Relaxed structures from a DFT study of SiH2(NMe2)2 adsorbed on bare RuAl(110)

They can include metastable forms and reference structures, such as a clean host or a free molecule. Learned potentials proposed many of the starting structures, and made any amorphous part.

A slab (Al32C4H14N2Ru32Si), relaxed in r2SCAN+rVV10 with the first 32 atoms held:
85
Lattice="11.9071 0 0 -5.9535 8.4196 0 0 0 27" pbc="T T F"
Al 1.488 0 5
Al 4.465 0 5
Al 7.442 0 5
Al 10.419 0 5
Ru 0 2.105 5
Ru 2.977 2.105 5
Ru 5.954 2.105 5
Ru 8.93 2.105 5
Al -1.488 4.21 5
Al 1.488 4.21 5
Al 4.465 4.21 5
Al 7.442 4.21 5
Ru -2.977 6.315 5
Ru 0 6.315 5
Ru 2.977 6.315 5
Ru 5.954 6.315 5
Ru 0 0 7.105
Ru 2.977 0 7.105
Ru 5.954 0 7.105
Ru 8.93 0 7.105
Al -1.488 2.105 7.105
Al 1.488 2.105 7.105
Al 4.465 2.105 7.105
Al 7.442 2.105 7.105
Ru -2.977 4.21 7.105
Ru 0 4.21 7.105
Ru 2.977 4.21 7.105
Ru 5.954 4.21 7.105
Al -4.465 6.315 7.105
Al -1.488 6.315 7.105
Al 1.488 6.315 7.105
Al 4.465 6.315 7.105
Al 1.505 0 9.198
Al 4.444 0.001 9.182
Ru 0 2.095 9.188
Ru 2.981 2.123 9.185
Ru 5.956 2.088 9.189
Ru 8.928 2.098 9.196
Al -1.481 4.203 9.209
Al 1.476 4.204 9.215
Al 4.482 4.201 9.191
Al 7.439 4.202 9.181
Ru -2.98 6.302 9.187
Ru -0.016 6.322 9.176
Ru 2.984 6.289 9.212
Ru 5.963 6.32 9.186
Al 1.516 8.406 9.218
Al 4.437 8.406 9.227
Al 1.516 2.1 11.243
Al 10.4 2.129 11.24
Al 4.522 6.316 11.249
Al 1.439 6.39 11.19
Ru 0.021 0.025 11.275
Ru 3.004 0.007 11.306
Ru 5.893 0.036 11.264
Al 7.454 2.068 11.254
Al 4.436 2.153 11.269
Ru 0.016 4.21 11.326
Ru 5.984 4.199 11.275
Ru 8.894 4.226 11.287
Al -4.465 6.345 11.29
Al -1.496 6.296 11.276
Ru 2.947 4.248 11.39
Ru 3.004 8.339 11.548
H 0.45 4.895 13.29
N 2.587 4.794 13.446
Si 2.9 6.841 13.562
H 11.284 0.091 13.699
N 9.175 0.277 13.675
C 1.247 4.439 13.927
H 10.674 1.74 13.988
H 1.117 3.355 13.967
H 7.155 0.738 14.051
H 8.245 2.139 14.056
H 4.564 4.355 14.057
H 4.237 6.507 14.134
C 10.489 0.676 14.182
C 8.149 1.082 14.339
H 3.402 3.043 14.318
C 3.541 4.129 14.355
H 1.719 6.912 14.478
H 1.06 4.851 14.93
H 10.547 0.507 15.266
H 8.253 1.002 15.429
H 3.385 4.469 15.389

A slab (Al32C4H14N2Ru32Si), relaxed in r2SCAN+rVV10 with the first 32 atoms held:
85
Lattice="11.9071 0 0 -5.9535 8.4196 0 0 0 27" pbc="T T F"
Al 1.488 0 5
Al 4.465 0 5
Al 7.442 0 5
Al 10.419 0 5
Ru 0 2.105 5
Ru 2.977 2.105 5
Ru 5.954 2.105 5
Ru 8.93 2.105 5
Al -1.488 4.21 5
Al 1.488 4.21 5
Al 4.465 4.21 5
Al 7.442 4.21 5
Ru -2.977 6.315 5
Ru 0 6.315 5
Ru 2.977 6.315 5
Ru 5.954 6.315 5
Ru 0 0 7.105
Ru 2.977 0 7.105
Ru 5.954 0 7.105
Ru 8.93 0 7.105
Al -1.488 2.105 7.105
Al 1.488 2.105 7.105
Al 4.465 2.105 7.105
Al 7.442 2.105 7.105
Ru -2.977 4.21 7.105
Ru 0 4.21 7.105
Ru 2.977 4.21 7.105
Ru 5.954 4.21 7.105
Al -4.465 6.315 7.105
Al -1.488 6.315 7.105
Al 1.488 6.315 7.105
Al 4.465 6.315 7.105
Al 4.429 0.011 9.147
Al 7.489 0.002 9.194
Al 10.408 0.003 9.198
Ru 0.004 2.1 9.193
Ru 2.975 2.115 9.185
Ru 5.955 2.116 9.194
Ru 8.926 2.107 9.187
Al -1.474 4.204 9.175
Al 1.481 4.213 9.185
Al 4.466 4.22 9.183
Al 7.433 4.226 9.173
Ru -2.956 6.308 9.238
Ru 2.975 6.317 9.198
Ru 5.956 6.327 9.191
Al -4.459 8.418 9.188
Ru -0.02 6.325 9.264
Ru 5.973 0.022 11.223
Ru 8.925 4.206 11.229
Ru 2.994 0.009 11.276
Al 1.502 2.064 11.291
Al 4.476 2.103 11.294
Al 7.442 2.122 11.254
Al 10.392 2.062 11.267
Ru -0.01 4.109 11.287
Ru 2.988 4.176 11.266
Ru 5.954 4.219 11.275
Al -4.477 6.33 11.298
Al 1.51 6.257 11.279
Al 4.457 6.317 11.264
Ru 5.945 8.412 11.274
Ru 8.911 0.011 11.472
Al -1.444 6.322 11.531
H 1.366 6.219 13.282
H 0.005 4.513 13.432
Si 0.65 7.595 13.368
N -1.059 6.357 13.473
N 2.471 8.31 13.581
H -2.325 7.997 13.827
H 7.616 1.833 13.865
H 3.397 6.436 13.933
H -1.63 4.421 14.139
C -0.741 5.057 14.056
H 9.342 1.687 14.249
C 8.375 1.176 14.296
H -3.01 6.426 14.305
C -2.089 7.018 14.272
C 3.365 7.438 14.361
H 4.382 7.844 14.369
H 0.259 8.094 14.733
H -0.279 5.163 15.048
H 8.115 1.006 15.349
H -1.742 7.192 15.298
H 3.006 7.362 15.398

A slab (Al32C4H14N2Ru32Si), relaxed in r2SCAN+rVV10 with the first 32 atoms held:
85
Lattice="11.9071 0 0 -5.9535 8.4196 0 0 0 27" pbc="T T F"
Al 1.488 0 5
Al 4.465 0 5
Al 7.442 0 5
Al 10.419 0 5
Ru 0 2.105 5
Ru 2.977 2.105 5
Ru 5.954 2.105 5
Ru 8.93 2.105 5
Al -1.488 4.21 5
Al 1.488 4.21 5
Al 4.465 4.21 5
Al 7.442 4.21 5
Ru -2.977 6.315 5
Ru 0 6.315 5
Ru 2.977 6.315 5
Ru 5.954 6.315 5
Ru 0 0 7.105
Ru 2.977 0 7.105
Ru 5.954 0 7.105
Ru 8.93 0 7.105
Al -1.488 2.105 7.105
Al 1.488 2.105 7.105
Al 4.465 2.105 7.105
Al 7.442 2.105 7.105
Ru -2.977 4.21 7.105
Ru 0 4.21 7.105
Ru 2.977 4.21 7.105
Ru 5.954 4.21 7.105
Al -4.465 6.315 7.105
Al -1.488 6.315 7.105
Al 1.488 6.315 7.105
Al 4.465 6.315 7.105
Al 4.479 0.003 9.2
Al 10.415 0.002 9.209
Ru -0.002 2.1 9.191
Ru 2.979 2.102 9.183
Ru 5.958 2.112 9.182
Ru 8.93 2.108 9.188
Al -1.491 4.215 9.184
Al 1.488 4.209 9.182
Al 4.462 4.202 9.183
Al 7.449 4.221 9.18
Ru -2.971 6.322 9.189
Ru -0.004 6.31 9.186
Ru 2.999 6.315 9.23
Ru 5.931 6.315 9.233
Al -4.461 8.417 9.191
Al 1.463 8.416 9.173
Al 1.487 6.267 11.243
Ru 3.008 0.008 11.27
Al 1.484 2.097 11.286
Al 4.493 2.071 11.281
Al 7.453 2.133 11.276
Al 10.405 2.118 11.256
Ru 2.98 4.145 11.271
Ru -2.971 4.234 11.28
Ru -0.014 4.213 11.275
Ru 5.966 4.179 11.258
Al -4.464 6.343 11.277
Al -1.479 6.337 11.297
Ru 0.049 8.412 11.346
Ru 0.011 0.041 11.408
Ru 8.893 0.018 11.371
Al 4.464 6.259 11.463
H 1.546 8.059 12.375
H -5.62 8.335 13.033
Si 4.437 8.238 13.175
N 4.416 6.461 13.633
H 2.31 6.337 13.854
H 3.178 4.796 14.028
H 6.508 6.35 13.96
H 5.618 4.841 14.245
C 3.215 5.873 14.245
H 0.109 1.925 14.313
H -1.4 2.862 14.299
C 5.585 5.932 14.357
N 10.293 0.766 14.625
C -0.878 2.008 14.768
H 8.399 1.658 14.969
H 2.492 8.324 15.166
C 9.017 0.819 15.324
H 3.23 6.002 15.334
H 5.521 6.177 15.423
H -0.754 2.24 15.831
H 9.181 0.945 16.399

A slab (Al32C4H14N2Ru32Si), relaxed in r2SCAN+rVV10 with the first 32 atoms held:
85
Lattice="11.9071 0 0 -5.9535 8.4196 0 0 0 27" pbc="T T F"
Al 1.488 0 5
Al 4.465 0 5
Al 7.442 0 5
Al 10.419 0 5
Ru 0 2.105 5
Ru 2.977 2.105 5
Ru 5.954 2.105 5
Ru 8.93 2.105 5
Al -1.488 4.21 5
Al 1.488 4.21 5
Al 4.465 4.21 5
Al 7.442 4.21 5
Ru -2.977 6.315 5
Ru 0 6.315 5
Ru 2.977 6.315 5
Ru 5.954 6.315 5
Ru 0 0 7.105
Ru 2.977 0 7.105
Ru 5.954 0 7.105
Ru 8.93 0 7.105
Al -1.488 2.105 7.105
Al 1.488 2.105 7.105
Al 4.465 2.105 7.105
Al 7.442 2.105 7.105
Ru -2.977 4.21 7.105
Ru 0 4.21 7.105
Ru 2.977 4.21 7.105
Ru 5.954 4.21 7.105
Al -4.465 6.315 7.105
Al -1.488 6.315 7.105
Al 1.488 6.315 7.105
Al 4.465 6.315 7.105
Al 1.485 0.003 9.212
Al 4.461 -0.001 9.185
Al 10.431 0.004 9.181
Ru -0.003 2.114 9.185
Ru 2.972 2.115 9.19
Ru 5.96 2.11 9.195
Ru 8.933 2.098 9.18
Al -1.505 4.207 9.198
Al 1.504 4.209 9.22
Al 7.457 4.208 9.195
Ru -2.979 6.317 9.185
Ru -0.004 6.305 9.179
Ru 2.979 6.309 9.187
Ru 5.959 6.306 9.187
Al 1.484 8.412 9.195
Al 4.457 4.205 9.253
Al 1.482 2.146 11.246
Al 4.453 2.085 11.212
Al 4.491 6.295 11.226
Ru 11.881 0.022 11.339
Al 7.442 2.046 11.256
Al -1.499 2.14 11.28
Ru -0.031 4.23 11.272
Ru 8.89 4.202 11.339
Al -4.476 6.33 11.269
Al -1.517 6.286 11.281
Al 1.492 6.319 11.253
Ru -2.972 8.406 11.332
Ru -0.033 8.376 11.286
Ru 3.019 8.418 11.266
Ru 2.967 4.205 11.478
Ru 5.973 4.208 11.469
H 1.485 0.416 12.259
H 7.411 3.822 12.398
Si 4.649 3.788 13.275
H 5.933 1.225 13.541
N 3.112 4.603 13.748
H 3.906 6.571 13.81
H 2.153 6.468 14.039
H 1.087 4.177 14.13
H 2.164 2.77 14.219
C 3.108 5.978 14.261
C 2.073 3.829 14.454
C 5.863 1.613 14.566
N 5.005 2.781 14.626
H 6.882 1.831 14.913
H 5.447 0.812 15.187
H 3.25 5.976 15.35
H 2.154 3.965 15.539
C 4.737 3.165 16.001
H 4.259 4.141 16.05
H 4.09 2.434 16.502
H 5.675 3.226 16.566

A slab (Al32C4H14N2Ru32Si), relaxed in rev-vdW-DF2 with the first 32 atoms held:
85
Lattice="11.9714 0 0 -5.9857 8.465 0 0 0 27.1458" pbc="T T F"
Al 1.496 0 5.027
Al 4.489 0 5.027
Al 7.482 0 5.027
Al 10.475 0 5.027
Ru 0 2.116 5.027
Ru 2.993 2.116 5.027
Ru 5.986 2.116 5.027
Ru 8.978 2.116 5.027
Al -1.496 4.233 5.027
Al 1.496 4.233 5.027
Al 4.489 4.233 5.027
Al 7.482 4.233 5.027
Ru -2.993 6.349 5.027
Ru 0 6.349 5.027
Ru 2.993 6.349 5.027
Ru 5.986 6.349 5.027
Ru 0 0 7.143
Ru 2.993 0 7.143
Ru 5.986 0 7.143
Ru 8.978 0 7.143
Al -1.496 2.116 7.143
Al 1.496 2.116 7.143
Al 4.489 2.116 7.143
Al 7.482 2.116 7.143
Ru -2.993 4.233 7.143
Ru 0 4.233 7.143
Ru 2.993 4.233 7.143
Ru 5.986 4.233 7.143
Al -4.489 6.349 7.143
Al -1.496 6.349 7.143
Al 1.496 6.349 7.143
Al 4.489 6.349 7.143
Al 1.496 0.002 9.224
Al 4.488 0.002 9.218
Al 7.482 0.002 9.226
Al 10.476 0.001 9.218
Ru -0.002 2.126 9.226
Ru 3.001 2.133 9.249
Ru 8.982 2.125 9.227
Al -1.496 4.234 9.237
Ru -2.991 6.342 9.226
Ru -0.003 6.343 9.227
Ru 5.978 6.335 9.25
Ru 5.977 2.132 9.25
Al 1.519 4.235 9.259
Al 4.489 4.234 9.311
Al 7.46 4.233 9.259
Ru 3.002 6.335 9.251
Ru 3.013 0.004 11.311
Ru 5.958 0.005 11.307
Al 1.484 2.086 11.315
Al 7.495 2.079 11.319
Ru 0.005 4.236 11.311
Ru 8.973 4.232 11.311
Al -4.476 6.382 11.316
Al 1.483 6.389 11.319
Ru 3.02 8.463 11.307
Ru 5.966 8.464 11.311
Al -1.494 2.131 11.363
Al 4.487 2.16 11.371
Al -1.499 6.337 11.363
Al 4.491 6.309 11.372
Ru 2.914 4.236 11.574
Ru 6.064 4.232 11.575
N 2.573 4.229 13.73
Si 4.489 4.233 13.691
N 6.405 4.235 13.731
H 2.447 2.123 13.984
H 6.535 2.13 13.992
H 0.876 2.982 14.023
H 8.106 2.991 14.017
H -3.868 5.482 14.023
H 0.872 5.472 14.018
H 2.441 6.334 13.995
H 6.533 6.341 13.988
C 1.942 3.04 14.316
C 7.042 3.049 14.318
C 1.935 5.414 14.319
C 7.039 5.423 14.318
H 4.491 2.888 14.369
H 4.487 5.577 14.372
H 1.997 3.087 15.421
H 6.997 3.101 15.423
H 1.98 5.36 15.424
H 6.986 5.373 15.423

A slab (Al32C4H14N2Ru32Si), relaxed in vdW-DF2 with the first 32 atoms held:
85
Lattice="12.2309 0 0 -6.1155 8.6486 0 0 0 27.7344" pbc="T T F"
Al 1.528 0 5.136
Al 4.586 0 5.136
Al 7.644 0 5.136
Al 10.702 0 5.136
Ru 0 2.162 5.136
Ru 3.058 2.162 5.136
Ru 6.116 2.162 5.136
Ru 9.173 2.162 5.136
Al -1.529 4.324 5.136
Al 1.529 4.324 5.136
Al 4.586 4.324 5.136
Al 7.644 4.324 5.136
Ru -3.058 6.487 5.136
Ru 0 6.487 5.136
Ru 3.058 6.487 5.136
Ru 6.116 6.487 5.136
Ru 0 0 7.298
Ru 3.058 0 7.298
Ru 6.116 0 7.298
Ru 9.173 0 7.298
Al -1.528 2.162 7.298
Al 1.529 2.162 7.298
Al 4.586 2.162 7.298
Al 7.644 2.162 7.298
Ru -3.058 4.324 7.298
Ru 0 4.324 7.298
Ru 3.058 4.324 7.298
Ru 6.116 4.324 7.298
Al -4.586 6.487 7.298
Al -1.528 6.487 7.298
Al 1.529 6.487 7.298
Al 4.586 6.487 7.298
Al 1.529 0 9.424
Al 4.583 0 9.419
Al 7.644 0 9.424
Al 10.706 0 9.419
Ru 0 2.172 9.423
Ru 3.065 2.187 9.448
Ru 6.106 2.184 9.448
Ru 9.176 2.171 9.42
Al -1.529 4.324 9.435
Ru -3.058 6.477 9.422
Ru -0.003 6.478 9.421
Ru 3.068 6.465 9.448
Ru 6.108 6.462 9.448
Al 1.556 4.326 9.467
Al 4.587 4.324 9.522
Al 7.617 4.323 9.467
Al 7.658 2.124 11.547
Al 1.515 6.526 11.547
Ru 6.089 0.002 11.552
Ru 12.217 0.003 11.562
Al 1.524 2.137 11.552
Al -1.527 2.179 11.604
Al 4.576 2.201 11.594
Ru 0.011 4.325 11.556
Ru 9.163 4.324 11.556
Al 4.597 6.449 11.594
Al -4.582 6.512 11.552
Al -1.53 6.47 11.604
Ru -3.044 8.646 11.562
Ru 3.084 8.647 11.552
Ru 2.992 4.338 11.886
Ru 6.181 4.312 11.888
Si 4.59 4.325 14.132
N 6.527 4.254 14.131
N 2.651 4.397 14.13
H 6.606 2.133 14.365
H 2.408 2.293 14.408
H 8.184 2.941 14.448
H 0.995 5.71 14.449
H 6.77 6.358 14.408
H 2.573 6.519 14.364
H 0.896 3.222 14.456
H 8.282 5.429 14.456
C 7.125 3.022 14.718
C 1.956 3.227 14.736
C 7.223 5.424 14.736
C 2.054 5.629 14.717
H 4.54 3.005 14.82
H 4.638 5.646 14.821
H 7.048 3.055 15.813
H 2.025 3.277 15.831
H 7.155 5.374 15.832
H 2.132 5.596 15.812

A slab (Al32C4H14N2Ru32Si), relaxed in rev-vdW-DF2 with the first 32 atoms held:
85
Lattice="11.9714 0 0 -5.9857 8.465 0 0 0 27.1458" pbc="T T F"
Al 1.496 0 5.027
Al 4.489 0 5.027
Al 7.482 0 5.027
Al 10.475 0 5.027
Ru 0 2.116 5.027
Ru 2.993 2.116 5.027
Ru 5.986 2.116 5.027
Ru 8.978 2.116 5.027
Al -1.496 4.233 5.027
Al 1.496 4.233 5.027
Al 4.489 4.233 5.027
Al 7.482 4.233 5.027
Ru -2.993 6.349 5.027
Ru 0 6.349 5.027
Ru 2.993 6.349 5.027
Ru 5.986 6.349 5.027
Ru 0 0 7.143
Ru 2.993 0 7.143
Ru 5.986 0 7.143
Ru 8.978 0 7.143
Al -1.496 2.116 7.143
Al 1.496 2.116 7.143
Al 4.489 2.116 7.143
Al 7.482 2.116 7.143
Ru -2.993 4.233 7.143
Ru 0 4.233 7.143
Ru 2.993 4.233 7.143
Ru 5.986 4.233 7.143
Al -4.489 6.349 7.143
Al -1.496 6.349 7.143
Al 1.496 6.349 7.143
Al 4.489 6.349 7.143
Al 4.506 0 9.243
Ru 0 2.107 9.238
Ru 2.995 2.107 9.232
Ru 5.989 2.12 9.23
Ru 8.976 2.116 9.233
Al -1.498 4.234 9.225
Al 1.495 4.23 9.223
Al 4.486 4.224 9.22
Al 7.49 4.244 9.22
Ru -0.003 6.343 9.236
Ru -2.987 6.357 9.24
Al -4.49 8.459 9.235
Al 1.476 8.46 9.22
Al 10.469 0.002 9.261
Ru 3.017 6.351 9.28
Ru 5.96 6.352 9.285
Ru 3.022 0.01 11.31
Al -1.512 2.14 11.322
Ru -0.014 4.238 11.317
Ru 3 4.171 11.304
Ru 5.992 4.213 11.292
Ru -2.985 4.265 11.32
Al 1.505 6.296 11.328
Ru 8.938 0.027 11.428
Al 1.49 2.113 11.37
Al 4.521 2.084 11.369
Al 7.494 2.159 11.356
Al -4.494 6.375 11.366
Al -1.481 6.378 11.387
Ru 0.06 8.463 11.387
Ru 0.011 0.042 11.458
Al 4.48 6.286 11.58
H 1.553 8.171 12.463
H -5.637 8.413 13.096
Si 4.459 8.345 13.243
N 4.434 6.567 13.752
H 2.317 6.465 13.965
H 6.539 6.445 14.056
H 3.188 4.941 14.303
H 0.249 1.854 14.438
H -1.164 2.949 14.367
C 3.225 6.039 14.414
H 5.625 4.966 14.464
C 5.608 6.069 14.499
N 10.366 0.875 14.677
C -0.749 2.038 14.856
H 8.543 1.951 14.942
H 8.415 0.187 15.133
C 9.068 1.05 15.321
H 3.233 6.284 15.491
H 5.563 6.396 15.553
H -0.643 2.258 15.933
H 9.196 1.162 16.412

A slab (Al32C4H14N2Ru32Si), relaxed in vdW-DF2 with the first 32 atoms held:
85
Lattice="12.2309 0 0 -6.1155 8.6486 0 0 0 27.7344" pbc="T T F"
Al 1.528 0 5.136
Al 4.586 0 5.136
Al 7.644 0 5.136
Al 10.702 0 5.136
Ru 0 2.162 5.136
Ru 3.058 2.162 5.136
Ru 6.116 2.162 5.136
Ru 9.173 2.162 5.136
Al -1.529 4.324 5.136
Al 1.529 4.324 5.136
Al 4.586 4.324 5.136
Al 7.644 4.324 5.136
Ru -3.058 6.487 5.136
Ru 0 6.487 5.136
Ru 3.058 6.487 5.136
Ru 6.116 6.487 5.136
Ru 0 0 7.298
Ru 3.058 0 7.298
Ru 6.116 0 7.298
Ru 9.173 0 7.298
Al -1.528 2.162 7.298
Al 1.529 2.162 7.298
Al 4.586 2.162 7.298
Al 7.644 2.162 7.298
Ru -3.058 4.324 7.298
Ru 0 4.324 7.298
Ru 3.058 4.324 7.298
Ru 6.116 4.324 7.298
Al -4.586 6.487 7.298
Al -1.528 6.487 7.298
Al 1.529 6.487 7.298
Al 4.586 6.487 7.298
Ru 0.002 2.146 9.431
Ru 3.06 2.148 9.424
Ru 6.119 2.162 9.423
Ru 9.169 2.157 9.428
Al -1.529 4.325 9.425
Al 1.527 4.319 9.418
Al 4.584 4.314 9.42
Al 7.653 4.337 9.414
Ru -3.052 6.495 9.433
Ru -0.002 6.483 9.433
Al -4.592 8.641 9.442
Al -1.508 8.647 9.441
Al 1.508 8.643 9.419
Al 10.693 0.003 9.481
Ru 3.085 6.493 9.483
Ru 6.085 6.495 9.486
Al -1.549 2.203 11.543
Ru 3.058 4.254 11.549
Ru 6.135 4.306 11.536
Ru 3.102 0.012 11.556
Al 1.523 2.147 11.609
Al 4.628 2.136 11.608
Al 7.659 2.202 11.589
Ru -0.008 4.327 11.565
Ru -3.057 4.361 11.565
Al 1.539 6.418 11.553
Al -4.587 6.53 11.597
Al -1.511 6.51 11.627
Ru 0.066 8.648 11.64
Ru -0.006 0.048 11.726
Ru 9.147 0.03 11.721
Al 4.573 6.389 11.863
H 1.579 8.173 12.679
H -5.955 8.625 13.448
Si 4.536 8.514 13.588
N 4.538 6.712 14.085
H 2.414 6.579 14.331
H 6.653 6.585 14.402
H 3.305 5.1 14.738
C 3.322 6.193 14.791
H 0.218 1.748 14.935
H -1.124 2.911 14.889
H 5.743 5.134 14.859
C 5.732 6.229 14.856
N 10.534 0.846 15.046
C -0.775 1.962 15.328
H 8.748 2.004 15.295
H 8.525 0.255 15.415
C 9.207 1.07 15.656
H 3.335 6.493 15.845
H 5.689 6.589 15.89
H -0.694 2.104 16.412
H 9.302 1.136 16.745
